Relaxed structures from a DFT study of Al on Hf's site in a stack of amorphous HfO2 between TiN(001) electrodes with 5.2 more O per nm²

They can include metastable forms and reference structures, such as a clean host or a free molecule. Learned potentials proposed many of the starting structures, and made any amorphous part.

A periodic cell (AlHf52N65O118Ti65), relaxed in r2SCAN:
301
Lattice="10.79 0 0 0 10.79 0 0.7237 -0.3621 28.615" pbc="T T T"
Ti 10.093 3.137 0.021
Ti 2.489 8.184 0.028
N 2.121 10.22 0.019
Ti 4.355 10.672 0
N 3.9 1.917 0.093
N 5.54 4.381 0.13
N 9.673 5.208 0.067
N 3.001 6.078 0.072
N 7.213 6.879 0.103
N 0.522 7.71 0.135
N 8.871 9.38 0.082
N 6.353 0.271 0.178
N 10.47 1.096 0.205
N 7.984 2.725 0.203
N 1.362 3.543 0.174
N 4.773 8.577 0.154
N 2.605 8.151 2.14
Ti 6.392 0.286 2.21
N 8.425 0.661 2.205
Ti 10.458 1.04 2.218
N 1.784 1.492 2.167
Ti 3.907 1.92 2.207
N 5.94 2.323 2.221
Ti 7.973 2.725 2.21
N 10.079 3.154 2.185
Ti 1.385 3.551 2.231
N 3.451 3.987 2.153
Ti 5.534 4.371 2.203
N 7.604 4.812 2.177
Ti 9.668 5.245 2.228
N 0.95 5.644 2.173
Ti 3.013 6.057 2.199
N 5.114 6.479 2.167
Ti 7.222 6.888 2.216
N 9.254 7.306 2.175
Ti 0.489 7.748 2.197
Ti 4.725 8.569 2.186
N 6.789 8.974 2.174
Ti 8.874 9.388 2.194
N 0.115 9.8 2.235
Ti 2.135 10.224 2.193
N 4.272 10.631 2.157
N 6.349 0.255 4.341
N 10.495 1.084 4.341
Ti 1.781 1.494 4.301
N 3.86 1.912 4.321
Ti 5.939 2.319 4.345
N 8.006 2.739 4.338
Ti 10.079 3.149 4.306
N 1.37 3.573 4.334
Ti 3.448 3.98 4.293
N 5.52 4.395 4.313
Ti 7.598 4.809 4.321
N 9.669 5.235 4.316
Ti 0.95 5.646 4.305
N 3.027 6.061 4.297
Ti 5.103 6.477 4.315
N 7.183 6.895 4.303
Ti 9.255 7.317 4.342
N 0.535 7.728 4.321
Ti 2.617 8.15 4.3
N 4.688 8.559 4.304
Ti 6.76 8.978 4.32
N 8.838 9.389 4.325
N 2.196 10.22 4.308
Ti 4.269 10.635 4.281
Ti 8.422 0.67 4.356
Ti 0.115 9.812 4.365
Ti 1.378 3.563 6.434
N 3.445 3.979 6.449
Ti 5.519 4.355 6.417
Ti 9.683 5.215 6.427
Ti 3.006 6.03 6.402
N 5.101 6.47 6.436
Ti 7.192 6.898 6.398
Ti 0.535 7.737 6.435
Ti 4.685 8.594 6.409
Ti 8.801 9.412 6.448
Ti 2.229 10.254 6.438
N 4.271 10.637 6.427
Ti 6.313 0.261 6.473
N 8.417 0.673 6.489
Ti 10.51 1.113 6.453
N 1.784 1.51 6.467
Ti 3.848 1.91 6.46
N 5.932 2.317 6.482
Ti 8.018 2.729 6.456
N 10.088 3.161 6.455
N 7.596 4.815 6.459
N 0.951 5.649 6.46
N 9.254 7.324 6.48
N 2.611 8.146 6.456
N 6.747 8.975 6.482
N 10.915 9.814 6.494
N 3.008 6.03 8.447
N 10.53 1.108 8.521
N 3.834 1.93 8.507
N 7.999 2.758 8.501
N 5.551 4.367 8.492
N 9.648 5.249 8.467
Ti 5.11 6.418 8.542
N 7.181 6.89 8.451
N 0.549 7.763 8.539
N 4.654 8.552 8.508
N 8.798 9.394 8.543
N 2.222 10.248 8.502
N 6.321 0.248 8.574
N 1.388 3.581 8.556
Ti 2.666 8.145 8.632
Ti 7.638 4.841 8.711
Ti 0.962 5.637 8.741
Ti 9.207 7.362 8.67
Ti 10.95 9.851 8.668
Ti 8.422 0.664 8.821
Ti 5.957 2.332 8.825
Ti 6.66 8.929 8.786
Ti 1.761 1.536 8.885
Ti 10.068 3.17 8.891
Ti 3.432 3.971 8.89
Ti 4.234 -0.052 9.055
O 5.046 6.128 10.366
O 8.589 0.851 10.542
O 0.681 5.807 10.507
O 2.67 7.982 10.504
O 0.291 9.814 10.52
O 5.785 2.468 10.6
O 9.963 3.44 10.589
O 7.649 4.927 10.587
O 9.326 7.381 10.562
O 6.39 8.531 10.588
O 4.145 0.294 10.742
O 1.806 1.501 10.734
O 3.697 3.822 10.669
Hf 0.654 7.864 11.296
Hf 5.797 4.415 11.392
Hf 4.393 7.591 11.637
Hf 9.642 5.24 11.666
Hf 7.927 8.446 11.943
Hf 0.945 0.212 12.129
Hf 3.696 2.074 12.074
O 7.301 10.392 12.359
Hf 8.357 1.363 12.477
O 7.273 3.024 12.646
O 9.739 8.951 12.642
O 5.552 6.149 12.733
O 10.903 6.592 12.733
O 1.595 9.133 12.674
O 8.327 6.497 12.861
O 2.999 6.824 12.89
O 10.314 1.289 12.964
O 4.526 9.032 12.986
O 4.816 3.695 13.069
O 2.486 0.907 13.218
O 2.36 3.505 13.152
O 10.012 4.126 13.204
O 4.931 1.212 13.645
O 7.017 8.324 13.771
Hf 3.334 5.194 14.001
Hf 6.079 10.149 14.039
Hf 9.773 7.564 14.159
Hf 0.67 3.397 14.313
Hf 2.824 8.646 14.296
O 7.475 1.044 14.425
Hf 6.303 2.817 14.527
Hf 6.667 6.33 14.459
O 7.419 4.541 14.934
O 0.786 7.853 15.028
O 1.568 5.043 15.07
O 4.91 5.261 15.245
O 1.882 10.189 15.249
Hf 3.307 1.017 15.295
O 4.385 9.876 15.275
O 3.183 7.056 15.543
O 9.268 9.042 15.479
O 8.603 6.611 15.589
O 1.692 2.176 15.698
O 10.109 0.824 15.899
O 4.822 2.391 16.001
O 10.19 3.572 16.022
O 6.831 9.905 16.027
O 6.19 7.317 16.213
Hf 11.02 9.71 16.3
O 7.401 2.583 16.37
Hf 8.219 0.676 16.517
Hf 8.709 4.754 16.628
Hf 1.295 6.59 16.693
Hf 7.908 8.206 17.049
Hf 4.544 6.389 17.104
O 3.536 0.368 17.235
Hf 11.096 2.18 17.329
Hf 5.116 9.828 17.333
O 10.409 5.799 17.521
O 0.823 8.277 17.565
Hf 5.897 2.771 17.806
O 4.088 8.237 17.784
O 9.045 9.827 17.758
O 0.775 0.194 17.902
O 5.644 4.764 17.897
O 2.707 5.816 17.917
O 6.519 0.727 17.998
O 9.27 1.538 18.197
O 8.142 6.497 18.203
O 7.957 3.998 18.34
O 1.939 2.265 18.549
O 6.56 8.821 18.521
O 10.641 3.568 19.01
Hf 2.697 0.438 19.077
O 4.545 1.968 19.237
Al 9.876 6.363 19.219
O 4.898 6.439 19.43
Hf 10.111 10.497 19.387
O 4.568 10.201 19.486
Hf 6.873 5.475 19.607
Hf 8.848 2.805 19.833
O 9.691 8.163 19.81
O 6.7 2.731 19.927
Hf 2.866 6.075 20.011
O 0.832 6.464 19.982
O 1.345 9.902 19.972
Hf 6.277 0.589 20.081
Hf 5.253 8.313 20.219
O 2.998 4.094 20.282
O 8.317 0.635 20.411
Hf 1.238 3.005 20.36
O 8.931 5.159 20.424
O 10.614 1.477 20.48
O 7.154 7.257 20.573
O 3.008 7.973 20.771
O 2.613 1.467 20.898
Hf 4.556 2.966 21.029
Hf 0.799 8.284 21.031
O 5.681 4.662 21.33
O 6.411 9.681 21.357
O 10.137 9.827 21.43
Hf 8.495 8.449 21.627
O 5.407 1.283 21.84
O 8.934 2.907 21.921
O 0.659 4.219 21.958
O 5.193 7.411 22.146
O 2.949 5.913 22.164
O 9.886 7.16 22.208
Hf 9.584 0.933 22.314
O 3.738 9.962 22.378
Hf 9.49 4.989 22.547
Hf 2.707 0.833 22.864
O 3.376 2.88 22.859
O 0.682 1.325 23.015
Hf 3.434 7.838 23.038
O 1.38 8.352 22.992
O 8.329 10.185 22.959
Hf 5.871 5.619 23.125
O 7.746 5.92 23.082
Hf 5.64 10.476 23.257
Hf 2.003 4.705 23.454
O 6.31 3.708 24.136
O 10.944 5.683 24.126
O 6.844 1.003 24.305
O 4.175 0.945 24.398
O 9.234 3.91 24.36
O 3.873 4.618 24.431
O 6.667 9.094 24.413
O 9.407 1.212 24.495
O 1.825 -0.099 24.554
O 2.417 6.682 24.631
O 4.997 6.793 24.58
O 4.171 9.113 24.599
Hf 11.244 7.686 24.726
O 9.699 8.817 24.698
O 1.19 3.298 24.812
Hf 4.689 2.831 24.943
Hf 7.821 2.602 25.121
Hf 8.328 10.162 25.069
Hf 11.358 1.392 25.2
Hf 10.463 4.558 25.879
Hf 5.638 8.248 25.937
Hf 3.025 9.978 26.02
Hf 3.676 5.817 26.074
O 1.268 8.861 26.345
O 6.133 2.468 26.423
O 10.174 6.618 26.525
O 10.239 -0.146 26.694
O 2.27 1.032 26.727
O 8.053 1.033 26.71
O 4.014 3.771 26.719
O 8.453 4.153 26.696
O 1.688 5.237 26.724
O 7.535 8.815 26.724
O 10.655 2.667 26.791
O 5.709 6.25 26.794
O 3.621 7.855 26.78
O 5.001 10.141 26.772
Ti 11.363 9.575 27.974
Ti 6.695 1.919 28.091
Ti 9.116 0.428 28.185
Ti 10.013 6.865 28.32
Ti 4.184 3.577 28.541
Ti 8.292 4.409 28.476
Ti 1.68 5.245 28.546
Ti 7.559 8.618 28.536
Ti 2.464 1.146 28.56
Ti 5.895 6.119 28.583

A periodic cell (AlHf52N65O118Ti65), relaxed in r2SCAN:
301
Lattice="10.79 0 0 0 10.79 0 0.7237 -0.3621 28.615" pbc="T T T"
Ti 10.077 3.122 0.027
Ti 2.484 8.143 0.043
N 2.092 10.195 0.014
Ti 4.33 10.655 0.008
N 3.886 1.897 0.118
N 9.674 5.199 0.083
N 2.998 6.052 0.112
N 7.199 6.867 0.115
N 8.851 9.354 0.108
N 6.336 0.242 0.196
N 10.462 1.08 0.217
N 7.983 2.715 0.217
N 1.355 3.528 0.185
N 5.537 4.393 0.173
N 0.51 7.694 0.152
N 4.752 8.559 0.163
Ti 6.38 0.262 2.223
N 8.414 0.646 2.209
Ti 10.449 1.026 2.228
N 1.772 1.475 2.176
Ti 3.892 1.901 2.216
N 5.932 2.308 2.208
Ti 7.971 2.712 2.225
N 10.07 3.14 2.193
Ti 1.371 3.533 2.243
N 3.442 3.97 2.169
Ti 5.528 4.369 2.219
N 7.598 4.801 2.188
Ti 9.659 5.233 2.238
N 0.941 5.628 2.187
Ti 3.007 6.042 2.217
N 5.104 6.469 2.183
Ti 7.209 6.879 2.228
N 9.243 7.292 2.189
Ti 0.479 7.735 2.212
N 2.594 8.134 2.158
Ti 4.71 8.55 2.198
N 6.775 8.957 2.186
Ti 8.86 9.371 2.208
N 0.102 9.785 2.24
Ti 2.121 10.207 2.2
N 4.256 10.614 2.166
N 6.339 0.242 4.348
N 10.485 1.071 4.348
Ti 1.772 1.48 4.309
N 3.851 1.898 4.329
Ti 5.93 2.305 4.349
N 7.997 2.725 4.345
Ti 10.07 3.136 4.314
N 1.361 3.559 4.343
Ti 3.441 3.966 4.303
N 5.512 4.383 4.325
Ti 7.59 4.797 4.33
N 9.661 5.222 4.325
Ti 0.941 5.634 4.315
N 3.019 6.047 4.311
Ti 5.094 6.465 4.328
N 7.174 6.883 4.312
N 0.526 7.715 4.331
Ti 2.608 8.136 4.311
N 4.678 8.546 4.313
Ti 6.75 8.966 4.331
N 8.827 9.376 4.334
N 2.186 10.206 4.313
Ti 4.257 10.623 4.289
Ti 8.413 0.657 4.363
Ti 9.247 7.305 4.352
Ti 10.896 9.798 4.373
Ti 1.369 3.55 6.44
Ti 5.511 4.342 6.424
Ti 9.675 5.202 6.433
Ti 2.999 6.018 6.409
N 5.093 6.459 6.441
Ti 7.185 6.888 6.404
Ti 0.527 7.725 6.441
Ti 4.677 8.584 6.415
Ti 2.221 10.243 6.442
N 4.263 10.626 6.433
Ti 6.304 0.251 6.477
N 8.409 0.663 6.494
Ti 10.501 1.103 6.457
N 1.776 1.498 6.472
Ti 3.839 1.899 6.466
N 5.922 2.306 6.485
Ti 8.009 2.717 6.46
N 10.079 3.149 6.461
N 3.437 3.967 6.457
N 7.588 4.804 6.465
N 0.942 5.637 6.466
N 9.247 7.313 6.486
N 2.603 8.135 6.462
N 6.739 8.966 6.488
Ti 8.791 9.403 6.453
N 10.906 9.803 6.498
N 3.001 6.019 8.45
N 10.522 1.099 8.522
N 3.824 1.919 8.509
N 7.989 2.748 8.504
N 5.544 4.357 8.499
N 9.641 5.237 8.47
Ti 5.105 6.414 8.543
N 7.175 6.883 8.453
N 0.545 7.753 8.542
N 4.648 8.542 8.511
N 8.79 9.387 8.548
N 2.215 10.237 8.501
N 6.315 0.24 8.576
N 1.378 3.57 8.559
Ti 2.659 8.132 8.634
Ti 7.63 4.83 8.707
Ti 0.955 5.624 8.738
Ti 9.199 7.352 8.668
Ti 10.942 9.841 8.663
Ti 8.415 0.658 8.824
Ti 5.945 2.321 8.828
Ti 6.658 8.927 8.784
Ti 1.752 1.525 8.887
Ti 10.059 3.16 8.898
Ti 3.423 3.964 8.888
Ti 4.224 -0.067 9.052
O 5.046 6.132 10.359
O 8.591 0.859 10.541
O 0.672 5.789 10.5
O 2.67 7.968 10.501
O 0.293 9.81 10.508
O 5.755 2.455 10.6
O 9.942 3.424 10.598
O 7.646 4.931 10.576
O 9.333 7.38 10.551
O 6.399 8.551 10.588
O 4.13 0.275 10.736
O 1.793 1.49 10.733
O 3.679 3.824 10.665
Hf 0.656 7.856 11.282
Hf 5.797 4.414 11.379
Hf 4.398 7.592 11.638
Hf 9.635 5.24 11.662
Hf 7.954 8.487 11.923
Hf 0.926 0.193 12.129
Hf 3.685 2.072 12.058
O 7.342 10.443 12.378
Hf 8.368 1.423 12.468
O 7.25 3.075 12.6
O 9.779 8.961 12.614
O 5.557 6.149 12.716
O 10.913 6.577 12.715
O 1.608 9.121 12.658
O 8.332 6.53 12.826
O 3.009 6.815 12.892
O 10.313 1.296 12.964
O 4.532 9.035 12.976
O 4.803 3.703 13.054
O 2.474 0.895 13.201
O 2.359 3.485 13.173
O 9.998 4.122 13.204
O 4.928 1.208 13.598
O 7.018 8.358 13.719
Hf 3.332 5.188 14.013
Hf 6.082 10.184 14.017
Hf 9.794 7.565 14.137
Hf 0.651 3.398 14.331
Hf 2.826 8.633 14.286
O 7.479 1.156 14.434
Hf 6.674 6.381 14.421
Hf 6.287 2.895 14.488
O 7.421 4.568 14.841
O 0.805 7.839 15.005
O 1.564 5.041 15.07
Hf 3.28 0.995 15.241
O 4.931 5.249 15.239
O 4.377 9.882 15.248
O 1.871 10.184 15.228
O 9.281 9.05 15.427
O 8.606 6.629 15.532
O 3.201 7.049 15.538
O 1.697 2.178 15.719
O 10.114 0.864 15.886
O 4.753 2.429 15.897
O 10.186 3.56 16.031
O 6.851 9.971 15.976
O 6.136 7.423 16.117
Hf 10.995 9.721 16.283
O 7.363 2.714 16.444
Hf 8.224 0.772 16.51
Hf 8.66 4.758 16.575
Hf 1.315 6.609 16.683
Hf 7.909 8.254 17.012
Hf 4.601 6.387 17.1
O 3.566 0.405 17.204
Hf 11.137 2.179 17.345
Hf 5.118 9.815 17.286
O 10.432 5.743 17.486
O 0.828 8.29 17.532
Hf 5.683 2.721 17.703
O 9.043 9.908 17.693
O 4.096 8.231 17.794
O 0.767 0.182 17.87
O 6.473 0.757 17.915
O 5.742 4.707 17.85
O 2.744 5.824 17.887
O 7.879 6.499 17.987
O 9.318 1.621 18.198
O 8.344 4.159 18.42
O 6.575 8.882 18.484
O 1.887 2.19 18.674
Hf 2.648 0.333 19.033
O 4.547 1.978 19.246
O 10.793 3.696 19.242
Al 10.317 5.418 19.253
O 4.951 6.412 19.381
O 4.576 10.203 19.444
Hf 10.089 10.499 19.411
Hf 7.015 5.514 19.512
O 6.782 2.752 19.755
Hf 8.867 2.786 19.893
O 9.592 8.519 19.869
O 1.279 9.838 19.937
Hf 6.288 0.614 19.982
Hf 2.928 6.066 19.993
O 0.862 6.416 19.972
O 3.018 4.072 20.146
Hf 5.27 8.307 20.183
O 8.325 0.633 20.391
O 10.608 1.49 20.513
O 8.976 5.126 20.517
O 7.198 7.27 20.53
Hf 1.386 2.851 20.638
O 3.052 7.969 20.744
O 2.645 1.2 20.877
Hf 4.578 3.03 20.985
Hf 0.722 8.251 21.024
O 5.727 4.629 21.347
O 6.445 9.701 21.264
Hf 8.486 8.515 21.574
O 10.216 9.898 21.657
O 5.512 1.377 21.769
O 8.918 2.896 21.979
O 0.629 4.271 21.969
O 3.013 5.886 22.129
O 5.249 7.388 22.12
O 9.901 7.203 22.159
Hf 9.604 0.941 22.362
O 3.908 9.939 22.424
O 3.034 2.95 22.493
Hf 9.492 5 22.6
Hf 2.752 0.765 22.869
O 0.734 1.418 23.011
Hf 3.495 7.829 23.022
O 1.433 8.34 22.964
O 8.132 10.319 22.969
Hf 5.838 -0.188 23.135
Hf 5.911 5.602 23.122
O 7.776 5.95 23.122
Hf 2.04 4.683 23.414
O 10.914 5.722 24.138
O 4.226 1.125 24.234
O 6.439 3.765 24.249
O 6.817 1.123 24.416
O 9.317 3.88 24.396
O 3.942 4.46 24.385
O 9.456 1.168 24.534
O 6.576 9.172 24.451
O 1.85 -0.086 24.56
O 2.422 6.582 24.591
O 4.981 6.766 24.558
O 9.657 8.832 24.622
Hf 11.233 7.711 24.656
O 4.013 9.031 24.686
O 1.234 3.351 24.844
Hf 4.902 2.796 25.092
Hf 8.305 10.158 25.117
Hf 11.418 1.452 25.191
Hf 7.942 2.624 25.218
Hf 10.513 4.599 25.91
Hf 5.579 8.242 25.929
Hf 3.674 5.751 26.027
Hf 2.947 9.9 26.085
O 1.219 8.801 26.337
O 10.169 6.637 26.549
O 6.256 2.521 26.571
O 10.239 -0.219 26.738
O 2.262 1.03 26.732
O 8.088 0.972 26.744
O 8.495 4.199 26.72
O 1.701 5.231 26.75
O 7.503 8.791 26.726
O 10.643 2.663 26.788
O 4.043 3.758 26.752
O 5.685 6.23 26.792
O 3.586 7.77 26.813
O 4.942 10.123 26.781
Ti 11.349 9.53 28.006
Ti 9.132 0.377 28.214
Ti 6.732 1.895 28.225
Ti 10.006 6.859 28.334
Ti 8.289 4.422 28.5
Ti 7.531 8.597 28.54
Ti 2.445 1.134 28.563
Ti 4.183 3.565 28.586
Ti 1.678 5.228 28.575
Ti 5.877 6.101 28.581

A periodic cell (AlHf52N65O118Ti65), relaxed in HSE06:
301
Lattice="10.79 0 0 0 10.79 0 0.7237 -0.3621 28.615" pbc="T T T"
Ti 3.455 3.932 0.002
Ti 5.152 6.471 0.007
Ti 4.333 10.637 0.039
N 3.877 1.893 0.15
Ti 10.07 3.122 0.059
N 9.674 5.193 0.118
N 2.988 6.05 0.149
N 7.191 6.864 0.14
Ti 2.447 8.125 0.076
N 8.844 9.344 0.136
N 2.097 10.187 0.058
N 6.327 0.244 0.221
N 10.445 1.078 0.245
N 7.975 2.719 0.24
N 1.354 3.515 0.212
N 5.53 4.397 0.198
N 0.515 7.675 0.183
N 4.762 8.566 0.193
Ti 6.387 0.301 2.249
N 8.408 0.647 2.211
N 1.766 1.464 2.188
Ti 3.929 1.887 2.239
N 5.931 2.308 2.19
N 10.071 3.143 2.207
N 3.433 3.968 2.174
Ti 5.498 4.326 2.245
N 7.597 4.803 2.195
N 0.942 5.62 2.195
N 5.095 6.474 2.201
N 9.236 7.282 2.184
Ti 0.452 7.738 2.244
N 2.587 8.139 2.168
Ti 4.725 8.583 2.23
N 6.773 8.953 2.199
Ti 8.868 9.337 2.235
N 0.092 9.787 2.242
Ti 2.098 10.193 2.227
N 4.256 10.61 2.174
Ti 10.415 1.002 2.252
Ti 7.928 2.738 2.256
Ti 1.403 3.521 2.277
Ti 9.688 5.26 2.268
Ti 2.969 6.055 2.251
Ti 7.235 6.851 2.257
N 6.335 0.237 4.345
N 10.483 1.068 4.343
Ti 1.726 1.507 4.31
N 3.844 1.901 4.326
Ti 5.948 2.299 4.348
N 7.998 2.721 4.343
Ti 10.066 3.097 4.321
N 1.356 3.562 4.347
Ti 3.438 3.992 4.302
N 5.516 4.387 4.326
Ti 7.587 4.807 4.328
N 9.651 5.218 4.327
Ti 0.935 5.596 4.312
N 3.02 6.041 4.317
Ti 5.106 6.499 4.325
N 7.17 6.887 4.31
N 0.526 7.712 4.335
Ti 2.653 8.112 4.316
N 4.671 8.548 4.315
Ti 6.702 8.953 4.334
N 8.822 9.38 4.334
N 2.185 10.205 4.312
Ti 4.232 10.59 4.291
Ti 8.447 0.657 4.359
Ti 9.213 7.319 4.354
Ti 0.126 9.84 4.374
Ti 10.479 1.083 6.43
Ti 3.867 1.884 6.44
Ti 7.975 2.741 6.431
N 10.081 3.149 6.441
Ti 1.4 3.544 6.414
Ti 5.476 4.3 6.395
Ti 9.707 5.239 6.412
Ti 2.959 6.032 6.384
N 5.092 6.457 6.427
Ti 7.218 6.859 6.373
Ti 0.504 7.734 6.425
Ti 4.675 8.619 6.386
Ti 8.803 9.375 6.428
Ti 2.208 10.248 6.415
N 4.263 10.622 6.43
Ti 6.309 0.288 6.455
N 8.406 0.665 6.48
N 1.771 1.496 6.462
N 5.923 2.308 6.49
N 3.431 3.968 6.455
N 7.586 4.804 6.455
N 0.946 5.634 6.464
N 9.242 7.313 6.487
N 2.606 8.139 6.456
N 6.739 8.963 6.472
N 10.902 9.809 6.494
N 9.641 5.243 8.435
N 2.997 6.026 8.423
N 7.176 6.883 8.427
N 6.314 0.247 8.539
N 10.518 1.095 8.498
N 3.826 1.924 8.479
N 7.988 2.751 8.468
N 1.38 3.575 8.531
N 5.544 4.359 8.467
Ti 5.116 6.413 8.508
N 0.544 7.758 8.51
N 4.646 8.544 8.486
N 8.79 9.384 8.513
N 2.209 10.241 8.475
Ti 9.183 7.365 8.644
Ti 2.679 8.114 8.604
Ti 10.97 9.858 8.635
Ti 7.633 4.84 8.672
Ti 0.952 5.614 8.711
Ti 6.642 8.916 8.743
Ti 8.416 0.648 8.788
Ti 5.955 2.332 8.796
Ti 10.055 3.156 8.846
Ti 1.748 1.541 8.852
Ti 3.428 3.964 8.852
Ti 4.216 -0.05 9.011
O 5.043 6.135 10.323
O 8.556 0.854 10.494
O 5.783 2.471 10.549
O 9.951 3.437 10.53
O 7.646 4.926 10.532
O 0.671 5.796 10.458
O 9.328 7.377 10.514
O 2.671 7.966 10.464
O 6.409 8.552 10.543
O 0.291 9.805 10.474
O 3.686 3.816 10.62
O 4.135 0.286 10.677
O 1.796 1.493 10.691
Hf 0.65 7.857 11.243
Hf 5.8 4.418 11.341
Hf 9.646 5.231 11.631
Hf 4.398 7.589 11.61
Hf 7.946 8.467 11.899
Hf 3.671 2.09 12.046
Hf 0.933 0.195 12.084
Hf 8.346 1.396 12.432
O 7.332 10.423 12.358
O 7.25 3.062 12.589
O 9.766 8.938 12.584
O 1.603 9.122 12.627
O 5.566 6.15 12.684
O 10.912 6.574 12.677
O 8.339 6.52 12.805
O 10.286 1.249 12.903
O 3.019 6.817 12.871
O 4.808 3.704 13.02
O 4.53 9.025 12.959
O 2.461 0.913 13.177
O 2.371 3.496 13.167
O 10.033 4.105 13.161
O 4.916 1.209 13.585
O 7.019 8.349 13.701
Hf 3.343 5.196 13.998
Hf 6.079 10.173 14.001
Hf 9.803 7.56 14.11
Hf 0.666 3.415 14.33
Hf 2.82 8.627 14.261
O 7.467 1.14 14.416
Hf 6.687 6.369 14.399
Hf 6.29 2.886 14.468
O 7.424 4.559 14.845
O 0.812 7.833 14.986
O 1.576 5.046 15.062
Hf 3.284 0.988 15.231
O 4.939 5.25 15.217
O 4.379 9.888 15.232
O 1.875 10.181 15.207
O 9.292 9.035 15.419
O 8.62 6.621 15.512
O 3.203 7.038 15.515
O 1.699 2.178 15.708
O 10.114 0.862 15.886
O 4.766 2.418 15.891
O 10.198 3.563 16.025
O 6.854 9.964 15.968
O 6.154 7.404 16.098
Hf 11 9.722 16.27
O 7.367 2.701 16.433
Hf 8.223 0.766 16.507
Hf 8.671 4.764 16.576
Hf 1.325 6.61 16.675
Hf 7.911 8.253 16.991
Hf 4.607 6.393 17.083
O 3.562 0.398 17.201
Hf 11.142 2.167 17.334
Hf 5.12 9.815 17.28
O 10.446 5.737 17.494
O 0.827 8.288 17.507
Hf 5.7 2.724 17.698
O 9.048 9.905 17.685
O 4.097 8.229 17.751
O 0.771 0.177 17.866
O 6.479 0.756 17.908
O 5.741 4.711 17.855
O 2.752 5.842 17.891
O 7.892 6.496 17.972
O 9.329 1.618 18.201
O 8.348 4.159 18.419
O 6.572 8.872 18.467
O 1.877 2.182 18.686
Hf 2.652 0.333 19.036
O 4.557 1.979 19.242
O 10.797 3.697 19.26
Al 10.33 5.417 19.26
O 4.959 6.427 19.384
O 4.586 10.195 19.438
Hf 10.093 10.506 19.411
Hf 7.027 5.528 19.499
O 6.79 2.748 19.747
Hf 8.876 2.787 19.897
O 9.604 8.534 19.88
O 1.277 9.84 19.939
Hf 6.293 0.621 19.974
Hf 2.938 6.075 20.001
O 0.872 6.426 19.983
O 3.018 4.08 20.15
Hf 5.29 8.308 20.202
O 8.331 0.642 20.395
O 10.611 1.492 20.528
O 8.981 5.13 20.516
O 7.204 7.28 20.529
Hf 1.392 2.852 20.647
O 3.069 7.974 20.76
O 2.654 1.197 20.888
Hf 4.575 3.031 20.984
Hf 0.721 8.258 21.039
O 6.461 9.713 21.264
O 5.722 4.622 21.368
Hf 8.494 8.528 21.576
O 10.215 9.907 21.667
O 5.523 1.384 21.758
O 8.935 2.902 21.984
O 0.633 4.274 21.985
O 3.016 5.896 22.147
O 5.259 7.389 22.146
O 9.903 7.217 22.165
Hf 9.617 0.946 22.38
O 3.028 2.956 22.49
O 3.941 9.944 22.474
Hf 9.495 4.99 22.611
Hf 2.77 0.772 22.889
O 0.742 1.41 23.036
Hf 3.503 7.834 23.049
O 1.438 8.346 22.986
O 8.137 10.316 22.991
Hf 5.874 -0.154 23.139
Hf 5.915 5.603 23.137
O 7.779 5.935 23.121
Hf 2.045 4.688 23.426
O 4.263 1.161 24.22
O 10.9 5.731 24.162
O 6.442 3.78 24.304
O 6.851 1.14 24.436
O 9.317 3.878 24.425
O 3.929 4.451 24.418
O 6.549 9.218 24.5
O 1.886 -0.044 24.601
O 9.471 1.163 24.566
O 2.415 6.572 24.613
O 4.987 6.759 24.589
Hf 11.231 7.717 24.674
O 9.652 8.83 24.658
O 3.971 9.002 24.741
O 1.231 3.365 24.863
Hf 4.911 2.81 25.13
Hf 0.639 1.473 25.213
Hf 8.302 10.164 25.15
Hf 7.953 2.629 25.265
Hf 10.516 4.605 25.937
Hf 5.56 8.245 25.96
Hf 3.665 5.75 26.059
Hf 2.931 9.892 26.14
O 1.195 8.819 26.373
O 6.257 2.509 26.613
O 10.174 6.63 26.603
O 10.203 -0.235 26.796
O 2.244 1.019 26.791
O 8.089 0.975 26.785
O 10.652 2.671 26.822
O 4.052 3.766 26.793
O 8.504 4.205 26.764
O 1.701 5.221 26.793
O 5.664 6.242 26.844
O 7.489 8.787 26.765
O 4.922 10.116 26.825
O 3.569 7.761 26.863
Ti 11.294 9.562 28.02
Ti 9.099 0.396 28.267
Ti 6.72 1.903 28.265
Ti 10.012 6.836 28.374
Ti 8.286 4.415 28.534
Ti 2.438 1.14 28.609
Ti 1.678 5.202 28.609
Ti 7.527 8.587 28.565
